Relaxed crystal structures

Cd2AsBr2 (P21/c), relaxed in r2SCAN+rVV10:
{"group": "P2_1/c", "cell": {"a": 8.07, "b": 9.453, "c": 8.26, "beta": 119.69}, "sites": [["Cd", "4e", 0.0292, 0.2012, 0.2033], ["Cd", "4e", 0.4324, 0.5783, 0.2261], ["As", "4e", 0.0709, 0.6141, 0.0609], ["Br", "4e", 0.2412, 0.5355, 0.7017], ["Br", "4e", 0.417, 0.1956, 0.9205]]}

HgCdAsBr2 (P21/c), relaxed in r2SCAN+rVV10:
{"group": "P2_1/c", "cell": {"a": 8.291, "b": 9.57, "c": 8.101, "beta": 120.54}, "sites": [["Hg", "4e", -0.006, 0.2209, 0.2024], ["Cd", "4e", 0.4438, 0.565, 0.2355], ["As", "4e", 0.0842, 0.6073, 0.0654], ["Br", "4e", 0.2418, 0.5306, 0.712], ["Br", "4e", 0.4258, 0.1939, 0.9168]]}

HgCdAsI2 (P21/c), relaxed in r2SCAN+rVV10:
{"group": "P2_1/c", "cell": {"a": 8.767, "b": 10.095, "c": 8.145, "beta": 120.54}, "sites": [["Hg", "4e", -0.0095, 0.2272, 0.2087], ["Cd", "4e", 0.4221, 0.5559, 0.2171], ["As", "4e", 0.0797, 0.6051, 0.0604], ["I", "4e", 0.2443, 0.5337, 0.7134], ["I", "4e", 0.418, 0.1958, 0.9182]]}

Cd2AsI2 (P21/c), relaxed in r2SCAN+rVV10:
{"group": "P2_1/c", "cell": {"a": 8.417, "b": 9.897, "c": 8.455, "beta": 119.28}, "sites": [["Cd", "4e", 0.0122, 0.2061, 0.2005], ["Cd", "4e", 0.4166, 0.5651, 0.2177], ["As", "4e", 0.0697, 0.6106, 0.0571], ["I", "4e", 0.2381, 0.5414, 0.7048], ["I", "4e", 0.4103, 0.1977, 0.9236]]}

Tl3Cd2AsI4 (P-4m2), relaxed in r2SCAN+rVV10:
{"group": "P-4m2", "cell": {"a": 4.336, "c": 18.985}, "sites": [["As", "1a", 0, 0, 0], ["Cd", "2g", 0, 0.5, 0.0685], ["I", "2f", 0.5, 0.5, 0.18], ["Tl", "2e", 0, 0, 0.2838], ["I", "2f", 0.5, 0.5, 0.3923], ["Tl", "1d", 0, 0, 0.5]]}

HgCdAsI (P2/m), relaxed in r2SCAN+rVV10:
{"group": "P2/m", "cell": {"a": 7.306, "b": 4.706, "c": 7.726, "beta": 96.33}, "sites": [["Hg", "1a", 0, 0, 0], ["Hg", "1d", 0.5, 0, 0], ["Cd", "2n", 0.7114, 0.5, 0.3453], ["As", "2m", 0.7777, 0, 0.2241], ["I", "2n", 0.284, 0.5, 0.2839]]}
